Relaxed point defects in GaAl3Te6 (P1)

Each is one defect in a periodic cell, named by the atoms that it adds and removes. Nearby atoms may have rearranged, and its site needn't be the most stable one. Unless it was free, the lattice is the bulk crystal's, which may come from another functional.

One Te vacancy (Al15Ga5Te29, charge +2), relaxed in r2SCAN+rVV10:
49
Lattice="-9.6214 0.003 6.7791 -8.521 6.3525 -6.9214 -8.5216 -6.3604 -6.926" pbc="T T T"
Al -14.476 1.069 -10.388
Te -12.145 -3.054 -9.631
Te -15.981 -0.986 -9.643
Te -19.441 1.081 -9.465
Te -12.12 1.044 -9.433
Ga -9.137 -0.971 -7.16
Ga -22.939 -1.22 -7.068
Al -12.32 -3.22 -6.991
Ga -15.648 -1.063 -6.983
Al -15.854 3.221 -7.041
Al -8.592 3.268 -6.934
Te -24.395 0.956 -6.29
Te -17.147 1.021 -6.266
Te -16.967 -3.268 -6.23
Te -9.723 -3.291 -6.164
Te -13.327 3.064 -6.214
Te -20.592 -1.023 -6.082
Te -10.022 1.173 -6.087
Te -13.309 -1.099 -5.947
Te -9.68 5.359 -5.933
Al -13.235 -5.32 -3.614
Al -17.059 -3.221 -3.574
Al -16.848 1.176 -3.619
Al -13.427 3.16 -3.555
Al -9.826 -3.135 -3.475
Al -20.694 3.205 -3.515
Al -6.18 3.181 -3.479
Al -9.605 1.115 -3.434
Te -18.348 -0.96 -2.932
Te -14.455 -3.051 -2.825
Te -7.245 -3.042 -2.804
Te -18.138 3.343 -2.794
Te -14.734 5.339 -2.793
Te -11.11 -0.952 -2.73
Te -3.84 -0.966 -2.696
Te -10.885 3.33 -2.738
Te -14.513 1.024 -2.632
Te -7.223 1.027 -2.576
Al -14.016 -3.929 -0.413
Ga -10.679 -0.955 -0.11
Al -11 3.194 -0.083
Ga -3.498 -1.089 -0.05
Te -15.705 2.958 0.649
Te -5.047 0.945 0.694
Te -12.289 0.994 0.696
Te -11.862 -3.202 0.768
Te -8.349 -1.014 0.909
Al -11.946 1.097 3.339
Te -9.602 1.061 4.349

One Te vacancy (Al15Ga5Te29), relaxed in r2SCAN+rVV10:
49
Lattice="-9.6214 0.003 6.7791 -8.521 6.3525 -6.9214 -8.5216 -6.3604 -6.926" pbc="T T T"
Al -14.497 1.081 -10.413
Te -15.99 -0.988 -9.66
Te -12.131 -3.045 -9.63
Te -19.419 1.083 -9.414
Te -12.145 1.051 -9.425
Al -12.195 -3.143 -6.967
Ga -15.655 -1.08 -7.013
Ga -22.896 -1.02 -7.036
Al -8.598 3.051 -6.977
Al -15.883 3.191 -7.023
Te -16.975 -3.288 -6.291
Te -24.483 1.011 -6.27
Te -17.169 0.996 -6.251
Te -9.659 -3.36 -6.176
Te -9.465 0.676 -6.168
Te -13.336 3.077 -6.212
Te -20.518 -1.012 -6.103
Te -13.296 -1.027 -6.022
Te -9.664 5.167 -5.982
Al -17.101 -3.163 -3.663
Al -16.877 1.067 -3.604
Al -20.764 3.196 -3.609
Al -13.435 3.194 -3.555
Al -13.235 -5.224 -3.489
Al -9.825 -3.201 -3.547
Al -9.528 1.027 -3.531
Al -6.161 3.189 -3.496
Te -18.182 3.267 -2.862
Te -7.263 -3.05 -2.78
Te -14.59 -3.008 -2.779
Te -11.095 -0.994 -2.785
Te -10.872 3.245 -2.811
Te -14.709 5.391 -2.764
Te -18.28 -1.015 -2.704
Te -3.835 -0.949 -2.662
Te -14.519 1.064 -2.627
Te -7.198 1.075 -2.491
Al -15.093 -2.921 -0.146
Ga -17.383 -1.441 -0.143
Ga -10.865 -1.078 -0.123
Al -11.004 3.19 -0.149
Ga -3.508 -1.063 -0.014
Te -12.488 -3.075 0.646
Te -15.66 3.101 0.623
Te -12.31 1.021 0.664
Te -4.973 1.033 0.782
Te -8.506 -1.09 0.885
Al -11.964 1.106 3.312
Te -9.598 1.062 4.247

One Te vacancy (Al15Ga5Te29, charge -2), relaxed in r2SCAN+rVV10:
49
Lattice="-9.6214 0.003 6.7791 -8.521 6.3525 -6.9214 -8.5216 -6.3604 -6.926" pbc="T T T"
Al -14.48 1.039 -10.48
Te -15.975 -1.024 -9.676
Te -12.17 -3.126 -9.615
Te -19.454 1.053 -9.477
Te -12.148 1.059 -9.434
Al -15.855 3.198 -7.069
Ga -22.944 -1.124 -6.997
Ga -15.633 -1.091 -7.014
Al -12.169 -3.233 -6.942
Al -8.692 3.169 -6.889
Te -24.331 1.016 -6.31
Te -17.139 1.001 -6.279
Te -16.959 -3.282 -6.243
Te -9.655 -3.243 -6.199
Te -13.328 3.079 -6.222
Te -13.26 -1.083 -6.063
Te -9.988 1.062 -6.146
Te -9.623 5.415 -6.068
Te -20.595 -1.127 -5.974
Al -20.659 3.154 -3.652
Al -9.854 -3.222 -3.605
Al -17.061 -3.099 -3.584
Al -16.91 1.039 -3.611
Al -9.657 1.102 -3.569
Al -13.458 3.187 -3.56
Al -13.294 -5.242 -3.522
Al -6.192 3.125 -3.505
Te -7.275 -3.099 -2.829
Te -18.142 3.265 -2.799
Te -14.561 -3.083 -2.734
Te -18.292 -0.977 -2.701
Te -11.082 -1.012 -2.749
Te -3.816 -1.02 -2.721
Te -14.519 1.029 -2.688
Te -10.92 3.303 -2.735
Te -14.725 5.351 -2.748
Te -7.296 1.016 -2.577
Ga -10.773 -1.165 -0.088
Ga -3.485 -1.069 -0.052
Al -11 3.156 -0.08
Al -14.851 -2.719 0.081
Ga -17.37 -0.971 0.145
Te -12.092 -3.324 0.649
Te -12.29 0.935 0.649
Te -15.742 2.97 0.626
Te -5.008 0.972 0.737
Te -8.394 -1.053 0.847
Al -11.968 1.063 3.291
Te -9.601 1.082 4.208

One Te vacancy (Al15Ga5Te29, charge -1, atomic moments summing to 0.5 μB), loosely relaxed in r2SCAN+rVV10:
49
Lattice="-9.6214 0.003 6.7791 -8.521 6.3525 -6.9214 -8.5216 -6.3604 -6.926" pbc="T T T"
Al -14.488 1.063 -10.463
Te -15.986 -0.999 -9.669
Te -12.163 -3.077 -9.622
Te -19.421 1.056 -9.472
Te -12.15 1.06 -9.432
Al -15.862 3.19 -7.06
Ga -22.925 -1.085 -7.023
Ga -15.68 -1.086 -7.008
Al -12.193 -3.184 -6.947
Al -8.683 3.12 -6.926
Te -16.984 -3.303 -6.275
Te -24.417 1.002 -6.308
Te -17.168 1.013 -6.265
Te -9.659 -3.262 -6.203
Te -9.804 0.892 -6.188
Te -13.324 3.049 -6.223
Te -20.56 -1.062 -6.065
Te -13.316 -1.057 -6.037
Te -9.68 5.305 -6.012
Al -9.85 -3.205 -3.598
Al -17.094 -3.127 -3.626
Al -16.91 1.057 -3.6
Al -9.607 1.071 -3.586
Al -20.72 3.177 -3.643
Al -13.441 3.188 -3.561
Al -13.258 -5.249 -3.515
Al -6.184 3.157 -3.51
Te -14.568 -3.056 -2.784
Te -7.274 -3.073 -2.82
Te -11.087 -0.996 -2.763
Te -18.179 3.277 -2.826
Te -10.893 3.277 -2.773
Te -14.724 5.363 -2.761
Te -18.262 -0.993 -2.653
Te -3.846 -0.985 -2.708
Te -7.238 1.009 -2.609
Te -14.54 1.067 -2.63
Al -14.919 -2.881 -0.074
Ga -10.81 -1.12 -0.104
Al -11.018 3.165 -0.12
Ga -3.525 -1.064 -0.036
Ga -17.274 -1.173 0.074
Te -12.245 -3.229 0.631
Te -12.322 0.964 0.648
Te -15.722 3.037 0.616
Te -5.021 1.005 0.751
Te -8.439 -1.077 0.863
Al -11.985 1.09 3.293
Te -9.612 1.061 4.205

One Te vacancy (Al15Ga5Te29, charge +1, atomic moments summing to 0.6 μB), relaxed in r2SCAN+rVV10:
49
Lattice="-9.6214 0.003 6.7791 -8.521 6.3525 -6.9214 -8.5216 -6.3604 -6.926" pbc="T T T"
Al -14.451 1.084 -10.493
Te -15.941 -0.958 -9.663
Te -12.134 -3.114 -9.576
Te -12.12 1.088 -9.429
Te -19.686 1.075 -9.302
Ga -10.468 -0.9 -7.488
Ga -23.07 -1.24 -7.082
Al -15.851 3.282 -7.06
Ga -15.559 -0.989 -7
Al -12.21 -3.404 -6.923
Al -8.605 3.276 -6.841
Te -24.171 1.114 -6.4
Te -17.073 1.057 -6.262
Te -16.891 -3.181 -6.205
Te -13.338 3.027 -6.238
Te -9.707 -3.279 -6.109
Te -13.159 -1.176 -5.999
Te -20.746 -0.932 -6.045
Te -9.997 1.276 -5.973
Te -9.621 5.484 -5.999
Al -13.409 -5.39 -3.689
Al -16.865 1.103 -3.574
Al -13.423 3.098 -3.559
Al -9.921 -3.167 -3.482
Al -17.018 -3.131 -3.507
Al -20.608 3.225 -3.483
Al -6.171 3.172 -3.455
Al -9.6 1.145 -3.408
Te -18.356 -0.957 -2.958
Te -14.416 -3.15 -2.769
Te -7.317 -3.08 -2.829
Te -14.806 5.233 -2.821
Te -3.808 -0.98 -2.706
Te -11.113 -0.934 -2.695
Te -18.093 3.312 -2.71
Te -10.897 3.372 -2.699
Te -14.494 0.957 -2.644
Te -7.223 1.042 -2.525
Al -13.296 -4.5 -0.636
Ga -10.655 -0.848 -0.095
Ga -3.457 -1.146 -0.048
Al -10.932 3.357 -0.045
Te -5.081 0.849 0.642
Te -12.234 1.132 0.703
Te -15.714 2.917 0.682
Te -11.713 -3.082 0.851
Te -8.315 -0.937 0.885
Al -11.892 1.085 3.339
Te -9.551 1.087 4.333

One Te vacancy (Al15Ga5Te29, charge +2), relaxed in HSE06:
49
Lattice="-9.6214 0.003 6.7791 -8.521 6.3525 -6.9214 -8.5216 -6.3604 -6.926" pbc="T T T"
Al -14.477 1.068 -10.386
Te -12.148 -3.064 -9.631
Te -15.974 -0.987 -9.642
Te -19.44 1.103 -9.451
Te -12.125 1.058 -9.433
Ga -9.177 -0.972 -7.163
Ga -22.922 -1.212 -7.077
Al -12.316 -3.229 -6.997
Ga -15.65 -1.062 -6.982
Al -15.849 3.208 -7.032
Al -8.593 3.263 -6.952
Te -24.391 0.949 -6.285
Te -17.147 1.02 -6.257
Te -16.967 -3.265 -6.225
Te -9.723 -3.293 -6.164
Te -13.321 3.057 -6.218
Te -20.592 -1.042 -6.062
Te -10.022 1.179 -6.081
Te -13.315 -1.129 -5.942
Te -9.686 5.331 -5.934
Al -13.218 -5.319 -3.618
Al -17.06 -3.224 -3.575
Al -16.838 1.189 -3.619
Al -13.425 3.176 -3.567
Al -9.829 -3.133 -3.479
Al -20.697 3.206 -3.525
Al -6.18 3.186 -3.482
Al -9.599 1.122 -3.427
Te -18.321 -0.956 -2.919
Te -14.452 -3.063 -2.835
Te -7.258 -3.062 -2.786
Te -18.142 3.346 -2.81
Te -14.721 5.352 -2.797
Te -3.827 -0.964 -2.688
Te -11.103 -0.948 -2.74
Te -10.891 3.324 -2.739
Te -7.221 1.046 -2.563
Te -14.51 1.058 -2.63
Al -14.04 -3.918 -0.411
Ga -10.679 -0.961 -0.118
Al -10.996 3.199 -0.086
Ga -3.506 -1.092 -0.044
Te -15.71 2.988 0.644
Te -5.048 0.95 0.697
Te -12.267 1.001 0.694
Te -11.871 -3.221 0.755
Te -8.357 -1.039 0.907
Al -11.95 1.099 3.333
Te -9.615 1.072 4.352

One Te vacancy (Al15Ga5Te29), relaxed in HSE06:
49
Lattice="-9.6214 0.003 6.7791 -8.521 6.3525 -6.9214 -8.5216 -6.3604 -6.926" pbc="T T T"
Al -14.497 1.085 -10.412
Te -15.976 -0.986 -9.654
Te -12.143 -3.055 -9.631
Te -19.415 1.102 -9.402
Te -12.153 1.074 -9.424
Al -12.19 -3.152 -6.972
Ga -15.656 -1.09 -7.009
Ga -22.899 -1.01 -7.038
Al -8.593 3.042 -6.972
Al -15.889 3.187 -7.018
Te -16.969 -3.304 -6.297
Te -24.492 1.014 -6.26
Te -17.156 0.992 -6.257
Te -9.655 -3.347 -6.178
Te -9.443 0.664 -6.18
Te -13.35 3.078 -6.213
Te -20.528 -1.039 -6.102
Te -13.301 -1.055 -6.021
Te -9.675 5.14 -5.98
Al -17.111 -3.148 -3.671
Al -9.831 -3.197 -3.556
Al -16.875 1.068 -3.613
Al -20.764 3.204 -3.617
Al -13.431 3.208 -3.563
Al -13.222 -5.226 -3.493
Al -9.515 1.038 -3.546
Al -6.168 3.193 -3.5
Te -18.19 3.248 -2.851
Te -7.282 -3.071 -2.764
Te -14.605 -3.034 -2.793
Te -11.065 -0.983 -2.784
Te -10.872 3.234 -2.809
Te -14.698 5.398 -2.763
Te -18.269 -1.001 -2.692
Te -3.814 -0.946 -2.649
Te -14.527 1.098 -2.631
Te -7.207 1.101 -2.475
Al -15.095 -2.944 -0.163
Al -10.995 3.185 -0.15
Ga -17.374 -1.45 -0.146
Ga -10.87 -1.075 -0.122
Ga -3.517 -1.062 -0.002
Te -12.504 -3.062 0.644
Te -15.658 3.119 0.624
Te -12.295 1.031 0.671
Te -4.975 1.043 0.781
Te -8.52 -1.109 0.885
Al -11.961 1.112 3.312
Te -9.598 1.084 4.243

One Te vacancy (Al15Ga5Te29, charge -1, atomic moments summing to 0.5 μB), relaxed in HSE06:
49
Lattice="-9.6214 0.003 6.7791 -8.521 6.3525 -6.9214 -8.5216 -6.3604 -6.926" pbc="T T T"
Al -14.491 1.058 -10.457
Te -15.974 -1.005 -9.67
Te -12.169 -3.086 -9.624
Te -19.433 1.092 -9.442
Te -12.157 1.074 -9.444
Al -12.188 -3.189 -6.955
Ga -22.924 -1.073 -7.034
Ga -15.672 -1.097 -7.017
Al -15.871 3.177 -7.04
Al -8.695 3.127 -6.922
Te -16.989 -3.293 -6.271
Te -24.436 0.992 -6.295
Te -17.156 0.992 -6.26
Te -9.665 -3.273 -6.205
Te -9.759 0.877 -6.183
Te -13.338 3.067 -6.225
Te -20.576 -1.106 -6.038
Te -13.313 -1.075 -6.044
Te -9.674 5.318 -6.027
Al -9.856 -3.206 -3.608
Al -17.098 -3.122 -3.624
Al -16.899 1.062 -3.604
Al -9.607 1.082 -3.586
Al -20.714 3.184 -3.639
Al -13.45 3.203 -3.573
Al -13.242 -5.247 -3.532
Al -6.186 3.163 -3.511
Te -14.577 -3.087 -2.789
Te -7.299 -3.114 -2.788
Te -11.069 -0.996 -2.771
Te -18.181 3.26 -2.816
Te -10.91 3.267 -2.774
Te -14.708 5.382 -2.768
Te -18.245 -0.985 -2.673
Te -3.807 -0.978 -2.687
Te -14.531 1.084 -2.657
Te -7.264 1.054 -2.573
Al -14.932 -2.924 -0.097
Ga -10.807 -1.116 -0.115
Al -11.014 3.16 -0.125
Ga -17.283 -1.196 0.046
Ga -3.523 -1.065 -0.028
Te -12.282 -3.196 0.635
Te -15.736 3.077 0.619
Te -12.291 0.973 0.659
Te -5.009 1.01 0.739
Te -8.443 -1.088 0.86
Al -11.974 1.099 3.299
Te -9.609 1.081 4.216

One Te vacancy (Al15Ga5Te29, charge -2), relaxed in HSE06:
49
Lattice="-9.6214 0.003 6.7791 -8.521 6.3525 -6.9214 -8.5216 -6.3604 -6.926" pbc="T T T"
Al -14.47 1.04 -10.486
Te -15.953 -1.019 -9.669
Te -12.175 -3.127 -9.612
Te -19.457 1.084 -9.463
Te -12.151 1.079 -9.431
Al -15.859 3.189 -7.06
Ga -22.942 -1.117 -7.003
Ga -15.641 -1.103 -7.013
Al -12.174 -3.237 -6.941
Al -8.712 3.168 -6.884
Te -24.339 0.999 -6.308
Te -17.126 0.996 -6.272
Te -16.972 -3.288 -6.246
Te -9.665 -3.24 -6.205
Te -13.334 3.072 -6.227
Te -13.272 -1.093 -6.071
Te -10.024 1.075 -6.149
Te -9.631 5.418 -6.079
Te -20.603 -1.152 -5.975
Al -20.654 3.155 -3.662
Al -9.861 -3.216 -3.618
Al -17.06 -3.101 -3.59
Al -16.905 1.043 -3.607
Al -9.659 1.108 -3.586
Al -13.455 3.199 -3.57
Al -13.277 -5.248 -3.54
Al -6.189 3.135 -3.51
Te -7.292 -3.132 -2.811
Te -18.149 3.255 -2.787
Te -14.565 -3.125 -2.744
Te -18.26 -0.978 -2.693
Te -11.059 -1.008 -2.743
Te -3.783 -1.019 -2.712
Te -14.52 1.06 -2.686
Te -10.926 3.288 -2.733
Te -14.709 5.36 -2.749
Te -7.306 1.039 -2.591
Ga -10.771 -1.168 -0.085
Al -11.002 3.149 -0.087
Ga -3.492 -1.075 -0.048
Al -14.847 -2.739 0.066
Ga -17.352 -0.939 0.196
Te -12.091 -3.322 0.643
Te -15.755 3.003 0.626
Te -12.271 0.937 0.658
Te -5.008 0.968 0.725
Te -8.395 -1.066 0.848
Al -11.965 1.074 3.295
Te -9.606 1.095 4.214

One Te vacancy (Al15Ga5Te29, charge +1, atomic moments summing to 0.6 μB), loosely relaxed in HSE06:
49
Lattice="-9.6214 0.003 6.7791 -8.521 6.3525 -6.9214 -8.5216 -6.3604 -6.926" pbc="T T T"
Al -14.443 1.087 -10.499
Te -15.912 -0.96 -9.658
Te -12.132 -3.107 -9.574
Te -12.122 1.098 -9.427
Te -19.718 1.107 -9.277
Ga -10.443 -0.9 -7.475
Ga -23.04 -1.248 -7.085
Al -15.837 3.259 -7.051
Ga -15.57 -0.999 -6.993
Al -12.233 -3.416 -6.932
Al -8.609 3.267 -6.864
Te -24.139 1.091 -6.405
Te -16.907 -3.183 -6.203
Te -17.071 1.055 -6.249
Te -13.32 3.024 -6.236
Te -9.748 -3.292 -6.101
Te -13.166 -1.192 -6.015
Te -20.724 -0.934 -6.049
Te -10.02 1.289 -5.969
Te -9.62 5.459 -6.008
Al -13.409 -5.391 -3.705
Al -16.866 1.108 -3.57
Al -13.416 3.119 -3.568
Al -9.936 -3.155 -3.475
Al -17.036 -3.126 -3.512
Al -20.612 3.229 -3.482
Al -6.163 3.173 -3.457
Al -9.591 1.149 -3.406
Te -18.357 -0.949 -2.958
Te -14.43 -3.17 -2.792
Te -7.336 -3.108 -2.813
Te -14.797 5.245 -2.819
Te -3.795 -0.97 -2.693
Te -11.108 -0.922 -2.693
Te -18.094 3.318 -2.728
Te -10.896 3.358 -2.698
Te -14.498 1.002 -2.642
Te -7.221 1.065 -2.503
Al -13.307 -4.462 -0.647
Ga -10.639 -0.86 -0.093
Ga -3.454 -1.148 -0.047
Al -10.938 3.351 -0.047
Te -5.098 0.832 0.63
Te -12.211 1.126 0.706
Te -15.717 2.934 0.678
Te -11.71 -3.094 0.857
Te -8.297 -0.963 0.88
Al -11.899 1.097 3.34
Te -9.566 1.101 4.337
